Relaxed point defects in CuIn2AsTe2 (Imm2)

Each is one defect in a periodic cell, named by the atoms that it adds and removes. Nearby atoms may have rearranged, and its site needn't be the most stable one. Unless it was free, the lattice is the bulk crystal's, which may come from another functional.

One interstitial As atom (As9Cu8In16Te16, charge +2, atomic moments summing to 0.6 μB), loosely relaxed in r2SCAN+rVV10:
49
Lattice="8.7265 0 -6.1349 -8.7265 0 -6.1349 0 13.169 0" pbc="T T T"
Cu -0.016 0.009 -12.207
In -2.285 1.962 -9.679
In -2.285 11.202 -9.667
In 2.179 1.995 -9.646
In 2.18 11.174 -9.645
Cu 2.169 6.583 -9.156
Cu -2.198 6.575 -9.116
As -0.006 6.579 -8.281
As 4.348 6.589 -8.286
As -4.371 6.578 -8.237
Te -0.111 2.135 -7.84
Te 4.471 2.13 -7.828
Te -0.109 11.041 -7.828
Te 4.469 11.031 -7.837
Te -4.365 2.033 -7.729
Te -4.375 11.119 -7.732
As 2.174 0.006 -7.19
In 4.421 4.702 -6.555
In -0.052 8.472 -6.556
In -4.351 4.658 -6.531
In -0.052 4.69 -6.547
In -4.348 8.498 -6.529
In 4.422 8.471 -6.546
Cu 0.018 0.001 -6.132
Cu -4.372 13.157 -6.077
Cu 4.328 13.168 -6.128
As -6.554 -0.001 -5.158
As -2.158 0.001 -5.201
As 6.499 13.161 -5.198
As 2.171 -0.001 -4.789
Te 2.184 4.621 -4.754
Te 2.182 8.544 -4.754
Te -6.546 4.567 -4.705
Te -2.182 4.568 -4.668
Te 6.542 4.565 -4.681
Te -6.541 8.601 -4.703
Te -2.17 8.598 -4.675
Te 6.551 8.597 -4.669
In -2.08 1.962 -3.536
In -2.082 11.205 -3.541
In 2.185 2.212 -3.371
In 2.176 10.954 -3.372
Cu -2.181 6.587 -2.976
Cu 2.176 6.583 -2.975
As -0.005 6.589 -2.103
Te 0.006 2.043 -1.597
Te 0 11.136 -1.592
In -0.006 4.667 -0.399
In -0.003 8.511 -0.397

One interstitial As atom (As9Cu8In16Te16, charge -2, atomic moments summing to 0.6 μB), relaxed in r2SCAN+rVV10:
49
Lattice="8.7265 0 -6.1349 -8.7265 0 -6.1349 0 13.169 0" pbc="T T T"
Te 2.163 4.455 -10.725
As 0.79 0.287 -10.131
In 2.186 11.239 -9.978
In -1.788 11.319 -9.664
In -1.972 1.984 -9.571
Cu 2.108 6.543 -9.032
Cu -2.187 6.621 -9.026
As -4.405 6.626 -8.203
As 4.267 6.614 -8.058
As -0.043 6.589 -8.037
Te -4.26 2.201 -7.853
Te -3.944 11.065 -7.79
Te 4.143 11.16 -7.797
Te 4.221 2.025 -7.703
Te 0.079 2.121 -7.639
Te 0.111 11.029 -7.583
In 4.329 4.585 -6.461
In -4.442 4.736 -6.461
In -4.394 8.548 -6.504
In -0.128 4.597 -6.391
In 4.222 8.594 -6.389
In -0.052 8.534 -6.326
As -6.429 12.399 -6.343
Cu -4.227 0.114 -6.185
Cu 8.613 13.071 -6.159
Cu -0.004 0.018 -6.063
Cu 4.195 13.141 -6.068
As 6.369 0.067 -5.191
As -2.15 0.056 -5.077
As 2.108 13.13 -4.977
Te -6.629 8.513 -4.679
Te 2.141 4.634 -4.611
Te 6.564 4.603 -4.634
Te -2.316 8.535 -4.556
Te 6.509 8.654 -4.608
Te -2.307 4.556 -4.536
Te 2.128 8.854 -4.473
In -5.665 1.539 -4.439
In 2.212 2.031 -3.458
In -2.452 11.188 -3.528
In -2.255 1.946 -3.306
Cu 2.144 6.708 -2.984
In 2.205 11.537 -2.911
Cu -2.274 6.555 -2.797
As -0.031 6.534 -2.062
Te -0.383 10.993 -1.66
Te 0.019 2.072 -1.588
In -0.131 8.456 -0.372
In 0.047 4.658 -0.306

One interstitial As atom (As9Cu8In16Te16, charge -4, atomic moments summing to 0.7 μB), loosely relaxed in r2SCAN+rVV10:
49
Lattice="8.7265 0 -6.1349 -8.7265 0 -6.1349 0 13.169 0" pbc="T T T"
Te 2.123 4.455 -10.701
Te -2.086 8.646 -10.687
As 0.902 12.953 -10.223
In -1.873 2.008 -9.585
In -1.6 11.326 -9.623
Cu -2.167 6.619 -8.975
Cu 2.115 6.568 -9.015
As -4.404 6.615 -8.193
As -0.026 6.578 -7.978
As 4.266 6.649 -7.981
Te -3.942 11.048 -7.935
Te -4.121 2.283 -7.816
Te 0.195 2.076 -7.717
Te 4.177 2.031 -7.621
Te 0.197 11.035 -7.499
Te 4.11 11.155 -7.373
As -6.535 12.747 -6.781
In -4.382 8.566 -6.525
In -0.077 4.518 -6.386
In 4.245 4.598 -6.398
In -4.448 4.783 -6.398
Cu -4.188 0.08 -6.313
In -0.049 8.555 -6.293
In 4.328 8.628 -6.271
Cu 8.563 13.122 -6.242
Cu 0.012 0.03 -6.053
Cu 4.209 0.078 -5.872
As -2.138 0.072 -5.088
As 6.413 0.078 -5.12
As 2.08 13.162 -4.9
Te -6.64 8.546 -4.726
Te 6.51 4.636 -4.589
Te -2.327 8.543 -4.563
In -5.767 11.323 -4.563
In -5.724 1.473 -4.457
Te 2.106 4.427 -4.512
Te -2.298 4.568 -4.534
Te 2.126 8.694 -4.431
In -3.04 11.219 -3.669
In -2.405 1.951 -3.346
In 2.169 1.783 -3.062
Cu 2.137 6.534 -2.97
In 2.074 11.342 -3.028
Cu -2.294 6.565 -2.796
As -0.049 6.61 -2.052
Te -0.596 11.054 -1.824
Te -0.204 2.255 -1.527
In -0.093 8.628 -0.448
In -0.027 4.82 -0.234

One interstitial In atom (As8Cu8In17Te16, charge +3), loosely relaxed in r2SCAN+rVV10:
49
Lattice="8.7265 0 -6.1349 -8.7265 0 -6.1349 0 13.169 0" pbc="T T T"
Cu 0.007 0.039 -12.222
Te 2.181 8.675 -10.714
In -2.153 11.169 -9.739
In -2.157 1.916 -9.647
In 2.224 2.042 -9.562
In 1.812 11.352 -9.36
Cu -2.192 6.535 -9.194
Cu 2.166 6.578 -9.099
As -4.355 6.451 -8.294
As -0.036 6.584 -8.268
As 4.355 6.58 -8.25
Te -4.368 11.031 -7.936
Te -4.356 2.008 -7.781
Te -0.003 2.026 -7.787
Te 4.361 11.184 -7.787
Te 4.376 2.076 -7.723
Te -0.247 11.096 -7.596
In 0.023 4.622 -6.575
In -4.359 8.38 -6.593
In 4.366 8.541 -6.592
In -4.354 4.573 -6.514
In 4.37 4.675 -6.524
In -0.014 8.44 -6.491
Cu -0.026 0.047 -6.091
Cu 4.353 0.021 -6.08
Cu -4.382 0.055 -6.14
As 2.159 -0.001 -5.215
As 6.553 13.159 -5.215
As -6.59 0.026 -5.068
As -2.158 0.028 -5.085
In -4.375 11.049 -4.827
Te 2.185 4.512 -4.703
Te 6.55 4.504 -4.703
Te -6.556 4.586 -4.707
Te -2.159 4.584 -4.702
Te 2.204 8.577 -4.706
Te 6.537 8.566 -4.724
Te -2.171 8.668 -4.577
In 2.152 11.185 -3.6
In 2.17 1.923 -3.507
In -2.212 2.037 -3.442
In -1.817 11.348 -3.254
Cu 2.208 6.532 -3.04
Cu -2.177 6.577 -2.956
As 0.032 6.56 -2.139
Te 0.013 2.014 -1.655
Te 0.234 11.089 -1.459
In -0.002 4.606 -0.435
In 0.031 8.425 -0.367

One interstitial In atom (As8Cu8In17Te16, charge +1), loosely relaxed in r2SCAN+rVV10:
49
Lattice="8.7265 0 -6.1349 -8.7265 0 -6.1349 0 13.169 0" pbc="T T T"
Cu 0.021 0.031 -12.204
In -2.148 11.202 -9.731
In -2.145 1.935 -9.643
In 2.191 2.015 -9.559
In 1.926 11.276 -9.39
Cu -2.173 6.534 -9.183
Cu 2.189 6.568 -9.115
As -4.35 6.503 -8.29
As -0.006 6.558 -8.265
As 4.369 6.579 -8.229
Te -4.364 11.067 -7.955
Te -0.014 2.041 -7.758
Te -4.372 2.082 -7.849
Te 4.359 2.073 -7.721
Te 4.36 11.156 -7.667
Te -0.197 11.095 -7.617
In -0.006 4.638 -6.55
In -4.356 4.617 -6.537
In 4.366 4.669 -6.522
In -4.345 8.385 -6.542
In -0.004 8.422 -6.506
In 4.368 8.527 -6.55
Cu -4.376 0.186 -6.169
Cu -0.027 0.047 -6.066
Cu 4.357 0.046 -6.062
As 2.158 0.015 -5.205
As 6.559 0.02 -5.211
As -6.568 0.039 -5.076
As -2.173 0.051 -5.101
In -4.373 11.088 -4.916
Te -2.183 4.544 -4.69
Te 2.172 4.515 -4.71
Te 6.562 4.513 -4.712
Te -6.53 4.557 -4.691
Te 2.187 8.587 -4.699
Te 6.549 8.583 -4.699
Te -6.598 8.59 -4.644
Te -2.109 8.572 -4.615
In 2.14 11.202 -3.583
In 2.135 1.939 -3.516
In -2.203 2.003 -3.421
In -1.94 11.274 -3.293
Cu -2.167 6.533 -2.96
Cu 2.197 6.539 -3.044
As 0.03 6.528 -2.125
Te 0.013 2.023 -1.628
Te 0.17 11.087 -1.492
In 0.02 4.609 -0.412
In 0.005 8.411 -0.385

One interstitial In atom (As8Cu8In17Te16, charge +2, atomic moments summing to 0.7 μB), loosely relaxed in r2SCAN+rVV10:
49
Lattice="8.7265 0 -6.1349 -8.7265 0 -6.1349 0 13.169 0" pbc="T T T"
Cu 0.018 0.033 -12.209
Te 2.159 8.639 -10.749
In -2.152 11.182 -9.733
In -2.149 1.922 -9.647
In 2.212 2.032 -9.559
In 1.854 11.321 -9.374
Cu -2.183 6.536 -9.188
Cu 2.175 6.581 -9.101
As -4.355 6.472 -8.298
As -0.023 6.57 -8.264
As 4.361 6.58 -8.238
Te -4.366 11.036 -7.949
Te -4.36 2.044 -7.819
Te -0.007 2.029 -7.771
Te 4.37 2.074 -7.72
Te 4.359 11.176 -7.732
Te -0.228 11.095 -7.598
In 0.009 4.628 -6.565
In -4.355 8.378 -6.579
In 4.368 8.537 -6.574
In -4.356 4.598 -6.525
In 4.369 4.674 -6.521
In -0.011 8.426 -6.494
Cu -4.38 0.096 -6.177
Cu -0.027 0.045 -6.075
Cu 4.357 0.033 -6.066
As 2.158 0.006 -5.208
As 6.559 0 -5.211
As -6.573 0.035 -5.073
As -2.172 0.038 -5.096
In -4.376 11.07 -4.861
Te 2.176 4.514 -4.707
Te 6.56 4.51 -4.706
Te -6.545 4.578 -4.697
Te -2.171 4.571 -4.696
Te 2.198 8.582 -4.706
Te 6.541 8.576 -4.709
Te -2.146 8.624 -4.601
In 2.147 11.19 -3.593
In 2.157 1.93 -3.512
In -2.208 2.022 -3.433
In -1.865 11.314 -3.272
Cu 2.199 6.536 -3.044
Cu -2.173 6.564 -2.955
As 0.029 6.549 -2.13
Te 0.015 2.014 -1.64
Te 0.207 11.089 -1.472
In 0.009 4.609 -0.428
In 0.018 8.419 -0.371

Te in place of one As atom (As7Cu8In16Te17, charge +1), loosely relaxed in r2SCAN+rVV10:
48
Lattice="8.7265 0 -6.1349 -8.7265 0 -6.1349 0 13.169 0" pbc="T T T"
Cu -0.008 0 -12.208
In -2.21 1.93 -9.62
In 2.213 1.927 -9.619
In -2.211 11.24 -9.618
In 2.21 11.238 -9.618
Cu -2.29 6.59 -9.271
Cu 2.272 6.579 -9.273
As -4.384 6.584 -8.226
As 4.363 6.584 -8.224
Te -0.009 6.584 -8.112
Te 0.002 1.997 -7.79
Te -0.004 11.165 -7.789
Te -4.354 2.032 -7.741
Te 4.359 2.036 -7.742
Te -4.359 11.131 -7.742
Te 4.356 11.136 -7.741
In -4.368 4.632 -6.551
In 4.367 8.538 -6.552
In 4.362 4.634 -6.549
In -4.363 8.534 -6.55
In -0.001 4.41 -6.348
In 0.003 8.756 -6.346
Cu 4.351 0.002 -6.071
Cu -4.367 13.165 -6.071
Cu -0.008 13.166 -6.075
As 2.171 0.001 -5.167
As 6.535 0 -5.18
As -6.551 13.167 -5.18
As -2.187 13.167 -5.167
Te -6.551 4.513 -4.708
Te 6.544 4.52 -4.706
Te -6.545 8.65 -4.706
Te 6.547 8.654 -4.709
Te -2.232 4.54 -4.636
Te 2.224 4.54 -4.632
Te -2.225 8.627 -4.634
Te 2.232 8.63 -4.637
In -2.184 1.912 -3.447
In 2.188 1.914 -3.445
In -2.185 11.253 -3.445
In 2.187 11.256 -3.447
Cu -2.185 6.581 -2.964
Cu 2.163 6.589 -2.969
As -0.01 6.586 -2.09
Te 0 2.037 -1.607
Te 0 11.132 -1.608
In -0.003 4.636 -0.417
In 0.002 8.533 -0.416

Te in place of one Cu atom (As8Cu7In16Te17, charge +3), relaxed in r2SCAN+rVV10:
48
Lattice="8.7265 0 -6.1349 -8.7265 0 -6.1349 0 13.169 0" pbc="T T T"
In -2.167 2.056 -9.519
In 2.149 2.052 -9.537
In -2.142 11.103 -9.525
In 2.178 11.124 -9.528
Cu -2.199 6.607 -9.095
Cu 2.174 6.568 -9.099
As -4.383 6.601 -8.237
As -0.011 6.589 -8.236
As 4.359 6.563 -8.239
Te 4.365 2.075 -7.775
Te -4.357 11.084 -7.766
Te -0.002 2.032 -7.718
Te -4.368 2.087 -7.736
Te 0.016 11.134 -7.72
Te 4.377 11.092 -7.74
In -4.348 4.702 -6.52
In 0.015 4.675 -6.518
In 4.362 4.666 -6.518
In -4.346 8.493 -6.514
In 0.008 8.496 -6.51
In 4.366 8.475 -6.534
Cu 4.265 0.015 -6.228
Cu -4.267 13.155 -6.231
Cu -0.002 13.166 -6.097
As 2.162 0.009 -5.154
As -2.168 13.165 -5.154
As -6.283 0.001 -4.993
As 6.254 13.166 -4.96
Te -6.523 4.565 -4.662
Te -2.177 4.604 -4.68
Te 2.198 4.571 -4.675
Te -2.184 8.599 -4.673
Te 2.207 8.569 -4.683
Te 6.527 8.6 -4.666
Te 6.51 4.574 -4.631
Te -6.498 8.601 -4.63
In -2.286 2.002 -3.566
In 2.31 11.171 -3.57
In 2.27 1.98 -3.513
In -2.258 11.191 -3.515
Cu -2.183 6.607 -2.96
Cu 2.165 6.566 -2.966
As -0.007 6.585 -2.088
Te -0.027 2.463 -1.851
Te 0.045 10.699 -1.86
In -0.017 4.808 -0.253
In 0.03 8.356 -0.248
Te -0.034 13.158 -0.054

Te in place of one Cu atom (As8Cu7In16Te17, charge +1), relaxed in r2SCAN+rVV10:
48
Lattice="8.7265 0 -6.1349 -8.7265 0 -6.1349 0 13.169 0" pbc="T T T"
Te -0.053 0.643 -11.701
In 2.17 2.006 -9.473
In -2.182 10.99 -9.487
In 2.22 11.013 -9.48
In -2.208 2.009 -9.409
Cu -2.195 6.531 -9.101
Cu 2.179 6.54 -9.094
As -4.394 6.608 -8.261
As 4.387 6.587 -8.274
As -0.009 6.552 -8.223
Te -4.423 11.047 -7.766
Te 4.46 11.045 -7.76
Te -4.477 2.094 -7.689
Te 0.003 2.055 -7.65
Te 4.441 2.072 -7.737
Te 0.012 11.098 -7.715
In 4.42 4.684 -6.558
In -4.418 4.712 -6.541
In 0.009 4.675 -6.472
In -4.368 8.48 -6.506
In 0.015 8.473 -6.529
In 4.402 8.462 -6.524
Cu -4.344 13.118 -6.226
Cu 4.339 13.135 -6.237
Cu 0.002 13.147 -6.072
As -2.211 13.11 -5.219
As 2.211 13.113 -5.212
As -6.264 13.093 -4.842
As 6.198 13.1 -4.79
Te -6.566 4.525 -4.663
Te 6.552 4.507 -4.657
Te -2.248 4.576 -4.733
Te 2.264 4.573 -4.73
Te -6.576 8.542 -4.693
Te 6.612 8.53 -4.712
Te -2.17 8.601 -4.707
Te 2.206 8.576 -4.714
In -2.302 1.956 -3.639
In 2.295 1.955 -3.625
In -2.128 11.178 -3.527
In 2.182 11.156 -3.547
Cu -2.165 6.588 -3.038
Cu 2.155 6.573 -3.012
Te -0.01 2.459 -2.124
As -0.01 6.608 -2.109
Te 0.038 11.149 -1.733
In 0.027 8.603 -0.515
In -0.007 4.714 -0.385

Te in place of one Cu atom (As8Cu7In16Te17, charge +2, atomic moments summing to 0.6 μB), relaxed in r2SCAN+rVV10:
48
Lattice="8.7265 0 -6.1349 -8.7265 0 -6.1349 0 13.169 0" pbc="T T T"
Te -0.064 12.443 -11.588
In -2.208 2.199 -9.508
In 2.174 2.155 -9.544
In -2.198 11.144 -9.45
In 2.261 11.157 -9.448
Cu -2.172 6.641 -9.127
Cu 2.179 6.636 -9.106
As 4.377 6.573 -8.275
As -4.349 6.59 -8.245
As -0.002 6.604 -8.237
Te -4.423 2.133 -7.759
Te -0.007 2.078 -7.752
Te 4.396 2.105 -7.802
Te -4.447 11.089 -7.731
Te 0.023 11.117 -7.691
Te 4.479 11.09 -7.698
In -4.361 4.708 -6.502
In 0.007 4.701 -6.52
In 4.352 4.675 -6.54
In -4.388 8.482 -6.519
In 0.01 8.496 -6.505
In 4.399 8.458 -6.542
Cu -4.309 0.039 -6.253
Cu 4.28 0.058 -6.234
Cu -0.036 0.024 -6.13
As -2.213 0.056 -5.183
As 2.157 0.075 -5.209
As -6.259 0.057 -4.92
As 6.173 0.088 -4.848
Te -6.587 4.643 -4.708
Te -2.171 4.577 -4.686
Te 2.188 4.565 -4.693
Te 6.564 4.652 -4.731
Te -2.202 8.596 -4.702
Te 2.234 8.563 -4.709
Te -6.557 8.657 -4.664
Te 6.567 8.657 -4.689
In 2.335 11.195 -3.679
In -2.261 11.207 -3.608
In -2.146 2.001 -3.503
In 2.147 1.996 -3.492
Cu -2.158 6.583 -2.99
Cu 2.208 6.557 -2.992
As 0.024 6.552 -2.13
Te 0.056 10.855 -2.011
Te -0.009 1.985 -1.652
In 0 4.582 -0.496
In 0.015 8.455 -0.41

Te in place of one In atom (As8Cu8In15Te17, charge +1), loosely relaxed in r2SCAN+rVV10:
48
Lattice="8.7265 0 -6.1349 -8.7265 0 -6.1349 0 13.169 0" pbc="T T T"
Cu -0.012 13.164 -12.211
In -2.22 1.897 -9.669
In 2.271 1.891 -9.682
In -2.179 11.221 -9.622
In 2.189 11.221 -9.624
Cu 2.165 6.539 -9.152
Cu -2.218 6.567 -9.156
As -0.031 6.632 -8.257
As -4.361 6.566 -8.188
As 4.32 6.58 -8.187
Te 0.035 1.82 -7.949
Te -4.352 11.117 -7.76
Te 0.005 11.105 -7.76
Te 4.358 11.128 -7.769
Te -4.336 2.022 -7.739
Te 4.373 2.035 -7.744
Te -0.038 4.608 -6.604
In -4.358 4.615 -6.51
In 4.367 4.627 -6.507
In -4.358 8.537 -6.527
In 0.008 8.561 -6.465
In 4.364 8.552 -6.527
Cu -4.346 13.137 -6.078
Cu -0.005 13.14 -6.078
Cu 4.331 13.147 -6.09
As -2.178 0.035 -5.169
As 2.17 0.022 -5.163
As -6.539 13.124 -5.224
As 6.517 13.133 -5.215
Te -6.565 4.513 -4.693
Te 6.569 4.519 -4.684
Te -6.54 8.6 -4.656
Te 6.554 8.608 -4.669
Te -2.191 8.664 -4.66
Te 2.199 8.657 -4.659
Te 2.315 4.612 -4.524
Te -2.324 4.654 -4.5
In -2.163 1.972 -3.469
In 2.201 1.956 -3.461
In -2.172 11.274 -3.465
In 2.181 11.268 -3.453
Cu -2.222 6.699 -2.913
Cu 2.185 6.653 -2.944
As -0.014 6.608 -2.08
Te 0.012 2.033 -1.616
Te -0.002 11.13 -1.612
In -0.003 4.633 -0.422
In 0.013 8.536 -0.382

As in place of one Cu atom (As9Cu7In16Te16, charge +2), relaxed in r2SCAN+rVV10:
48
Lattice="8.7265 0 -6.1349 -8.7265 0 -6.1349 0 13.169 0" pbc="T T T"
In 2.134 2.016 -9.566
In -2.123 11.145 -9.56
In -2.144 2.018 -9.542
In 2.152 11.151 -9.545
Cu -2.193 6.583 -9.096
Cu 2.18 6.585 -9.097
As -4.378 6.597 -8.226
As -0.006 6.586 -8.225
As 4.365 6.569 -8.226
Te -4.354 2.06 -7.752
Te 4.348 2.051 -7.775
Te -4.34 11.113 -7.772
Te 4.361 11.113 -7.751
Te 0.002 2.034 -7.712
Te 0.007 11.135 -7.71
In 4.349 4.649 -6.526
In -4.346 4.675 -6.528
In 0.01 4.666 -6.514
In -4.338 8.516 -6.524
In 0.004 8.503 -6.511
In 4.359 8.495 -6.532
Cu 4.334 0.009 -6.168
Cu -4.338 13.16 -6.17
Cu -0.001 0.001 -6.065
As -2.191 0 -5.172
As 2.186 0.003 -5.168
As -6.449 13.161 -5.053
As 6.434 0.003 -5.041
Te -6.521 4.564 -4.655
Te -2.179 4.575 -4.673
Te 2.19 4.56 -4.663
Te -2.178 8.612 -4.662
Te 2.195 8.596 -4.676
Te 6.527 8.602 -4.655
Te 6.516 4.56 -4.647
Te -6.508 8.607 -4.649
In -2.264 1.969 -3.532
In 2.254 1.956 -3.504
In -2.244 11.216 -3.508
In 2.276 11.2 -3.534
Cu -2.181 6.594 -2.968
Cu 2.169 6.58 -2.969
As -0.006 6.587 -2.083
Te -0.016 2.333 -1.762
Te 0.026 10.84 -1.764
In -0.003 4.778 -0.282
In 0.012 8.394 -0.281
As -0.015 -0.001 -0.149

As in place of one Cu atom (As9Cu7In16Te16, charge +1, atomic moments summing to 0.5 μB), relaxed in r2SCAN+rVV10:
48
Lattice="8.7265 0 -6.1349 -8.7265 0 -6.1349 0 13.169 0" pbc="T T T"
As -0.054 0.031 -11.993
In 2.184 2.043 -9.494
In -2.172 11.103 -9.474
In 2.237 11.096 -9.452
In -2.227 2.078 -9.432
Cu -2.192 6.583 -9.101
Cu 2.178 6.581 -9.098
As -4.389 6.602 -8.253
As 4.381 6.564 -8.261
As -0.007 6.585 -8.227
Te 4.431 2.065 -7.766
Te -4.421 11.097 -7.753
Te -4.466 2.083 -7.701
Te 0 2.063 -7.693
Te 0.02 11.102 -7.692
Te 4.472 11.086 -7.712
In -4.404 4.702 -6.532
In 0.011 4.681 -6.509
In 4.386 4.658 -6.541
In -4.367 8.506 -6.532
In 0.008 8.488 -6.508
In 4.416 8.466 -6.542
Cu 4.397 0.014 -6.163
Cu -4.414 13.151 -6.147
Cu -0.005 13.167 -6.072
As 2.219 0.006 -5.233
As -2.228 13.157 -5.233
As -6.444 13.14 -4.881
As 6.38 0.019 -4.836
Te -6.577 4.56 -4.67
Te -2.212 4.588 -4.724
Te 2.216 4.562 -4.701
Te 6.551 4.561 -4.669
Te -6.535 8.6 -4.667
Te -2.193 8.619 -4.701
Te 2.23 8.572 -4.722
Te 6.586 8.605 -4.676
In -2.241 1.981 -3.619
In 2.213 1.957 -3.566
In -2.182 11.217 -3.551
In 2.261 11.183 -3.617
Cu -2.171 6.598 -3.019
Cu 2.158 6.574 -3.003
As -0.009 6.588 -2.1
Te -0.032 2.22 -1.884
Te 0.064 10.972 -1.861
In -0.011 4.658 -0.415
In 0.03 8.519 -0.416

As in place of one In atom (As9Cu8In15Te16, charge +1, atomic moments summing to 0.7 μB), relaxed in r2SCAN+rVV10:
48
Lattice="8.7265 0 -6.1349 -8.7265 0 -6.1349 0 13.169 0" pbc="T T T"
Cu -0.015 13.146 -12.216
Te -2.143 8.569 -10.752
In 2.25 1.902 -9.678
In -2.191 1.913 -9.633
In -2.158 11.203 -9.591
In 2.193 11.199 -9.601
Cu -2.135 6.494 -9.065
Cu 2.149 6.499 -9.097
As -4.357 6.554 -8.235
As 4.335 6.592 -8.212
As 0.01 6.417 -8.069
Te 0.053 2.008 -7.888
Te -4.365 2.036 -7.761
Te 4.385 2.036 -7.772
Te -4.365 11.127 -7.754
Te 4.38 11.126 -7.756
Te 0.018 11.071 -7.737
As -0.046 4.526 -6.457
In -4.357 4.625 -6.532
In 4.356 4.627 -6.548
In -4.41 8.519 -6.548
In 0.014 8.489 -6.463
In 4.411 8.538 -6.505
Cu 0 0.039 -6.165
Cu -4.364 13.155 -6.073
Cu 4.354 13.163 -6.076
As -2.167 0.065 -5.208
As 2.168 0.054 -5.195
As -6.554 13.111 -5.2
As 6.531 13.13 -5.174
Te -6.552 4.52 -4.699
Te 6.529 4.523 -4.682
Te 2.113 4.661 -4.697
Te -2.215 8.687 -4.696
Te 2.213 8.666 -4.656
Te -2.201 4.693 -4.615
Te -6.563 8.572 -4.633
In -2.157 2.006 -3.504
In 2.168 1.994 -3.491
In -2.18 11.305 -3.494
In 2.189 11.296 -3.479
Cu 2.168 6.63 -2.958
Cu -2.208 6.707 -2.951
As -0.021 6.616 -2.07
Te 0.003 2.034 -1.618
Te -0.004 11.132 -1.633
In -0.017 4.635 -0.415
In 0.005 8.554 -0.372

Cu in place of one Te atom (As8Cu9In16Te15, charge +1), relaxed in r2SCAN+rVV10:
48
Lattice="8.7265 0 -6.1349 -8.7265 0 -6.1349 0 13.169 0" pbc="T T T"
Cu -0.004 13.145 -12.234
In -2.169 11.24 -9.611
In 2.195 11.25 -9.623
In -1.812 1.894 -9.407
In 1.777 1.914 -9.4
Cu -2.184 6.537 -9.204
Cu 2.129 6.543 -9.155
As -4.341 6.534 -8.23
As -0.033 6.473 -8.213
As 4.323 6.564 -8.241
Te -4.282 2.055 -7.804
Te 4.269 2.077 -7.818
Te -4.415 11.163 -7.774
Te 4.438 11.194 -7.791
Te 0.014 11.079 -7.742
Cu -0.031 1.775 -7.423
In -0.013 4.336 -6.683
In -4.414 8.532 -6.581
In 4.421 8.554 -6.586
In -4.381 4.602 -6.483
In 4.384 4.623 -6.512
In 0.014 8.397 -6.496
Cu -4.432 0.061 -6.112
Cu 4.423 0.071 -6.119
Cu -0.005 12.986 -5.921
As -2.227 0.142 -5.245
As 2.211 0.113 -5.241
As -6.587 0.082 -5.126
As 6.578 0.055 -5.132
Te 6.579 4.453 -4.672
Te -2.139 4.616 -4.699
Te 2.14 4.608 -4.726
Te -6.543 8.626 -4.658
Te 2.231 8.647 -4.697
Te 6.555 8.626 -4.672
Te -2.212 8.658 -4.709
Te -6.589 4.481 -4.645
In -2.133 11.288 -3.577
In 2.159 11.276 -3.554
In -2.214 2.049 -3.477
In 2.222 2.04 -3.493
Cu -2.197 6.636 -2.954
Cu 2.197 6.608 -2.973
As 0.007 6.599 -2.092
Te 0.011 2.045 -1.657
Te 0.001 11.156 -1.666
In 0.003 4.644 -0.397
In 0.012 8.553 -0.397

Cu in place of one Te atom (As8Cu9In16Te15, charge -1), relaxed in r2SCAN+rVV10:
48
Lattice="8.7265 0 -6.1349 -8.7265 0 -6.1349 0 13.169 0" pbc="T T T"
Cu 0.054 0.014 -12.153
Te 2.112 4.322 -10.72
In 2.223 11.22 -9.653
In -2.137 11.294 -9.619
In 1.852 1.598 -9.171
In -1.838 2.107 -9.157
Cu 2.154 6.467 -9.205
Cu -2.213 6.569 -9.2
As -4.399 6.507 -8.254
As -0.036 6.481 -8.28
As 4.326 6.568 -8.237
Te -4.416 2.099 -7.802
Te 4.421 2.082 -7.81
Te -4.369 11.179 -7.781
Te 4.467 11.23 -7.78
Te 0.049 11.013 -7.741
Cu 0.048 1.755 -7.396
In -0.359 4.259 -6.919
In -4.413 8.528 -6.634
In 4.384 8.577 -6.614
In -4.492 4.63 -6.453
In 4.318 4.628 -6.516
In -0.009 8.355 -6.532
Cu -4.336 0.09 -6.118
Cu 4.533 0.132 -6.045
Cu 0.085 12.938 -5.93
As -2.124 0.169 -5.285
As 2.284 0.096 -5.226
As -6.472 0.05 -5.126
As 6.669 0.237 -4.966
Te 1.958 4.551 -4.896
Te 6.522 4.513 -4.697
Te -2.224 4.661 -4.71
Te -6.532 8.583 -4.683
Te 2.2 8.65 -4.718
Te -2.227 8.668 -4.721
Te 6.526 8.668 -4.695
In -2.114 11.32 -3.595
In -2.159 2.077 -3.511
In 2.168 2.066 -3.535
In 2.183 11.281 -3.53
Cu 2.158 6.539 -3.069
Cu -2.197 6.652 -2.953
As -0.002 6.58 -2.086
Te 0.018 2.052 -1.653
Te 0 11.184 -1.63
In 0.001 8.545 -0.404
In 0.02 4.647 -0.349

Cu in place of one Te atom (As8Cu9In16Te15, charge -3), relaxed in r2SCAN+rVV10:
48
Lattice="8.7265 0 -6.1349 -8.7265 0 -6.1349 0 13.169 0" pbc="T T T"
Cu 0.026 0.041 -12.102
Te 2.094 4.285 -10.688
In 2.255 11.226 -9.707
In -2.153 11.251 -9.636
In -1.934 1.719 -9.253
Cu 2.146 6.444 -9.191
Cu -2.213 6.487 -9.117
In 1.472 1.449 -8.762
As -0.022 6.406 -8.205
As -4.403 6.584 -8.169
As 4.305 6.58 -8.188
Te 4.549 11.233 -7.964
Te -4.539 2.188 -7.885
Te 4.298 2.099 -7.822
Te 0.055 10.967 -7.772
Te -4.332 11.216 -7.678
Cu -0.539 1.686 -7.157
In -0.1 4.145 -6.8
In 4.392 8.634 -6.623
In 4.362 4.629 -6.462
In -0.007 8.329 -6.546
In -4.319 8.567 -6.522
In -4.511 4.667 -6.408
Cu 4.379 0.027 -6.184
Cu -4.46 0.258 -6.128
Cu 0.065 12.804 -5.913
As -2.12 0.533 -5.613
As 2.231 0.001 -5.157
As 6.504 0.052 -5.159
As -6.548 0.217 -4.959
Te 2.083 4.661 -4.736
Te -2.22 4.766 -4.719
Te -6.524 8.579 -4.675
Te 6.509 8.592 -4.651
Te -2.134 8.725 -4.651
Te 2.211 8.689 -4.7
Te 6.531 4.393 -4.622
In -1.913 11.549 -3.862
In 2.064 2.074 -3.574
In -2.266 2.194 -3.554
In 2.223 11.259 -3.405
Cu 2.153 6.648 -2.976
Cu -2.223 6.647 -2.895
As -0.025 6.588 -2.027
Te -0.087 2.061 -1.677
Te 0.007 11.186 -1.599
In -0.007 8.566 -0.374
In 0.004 4.648 -0.284
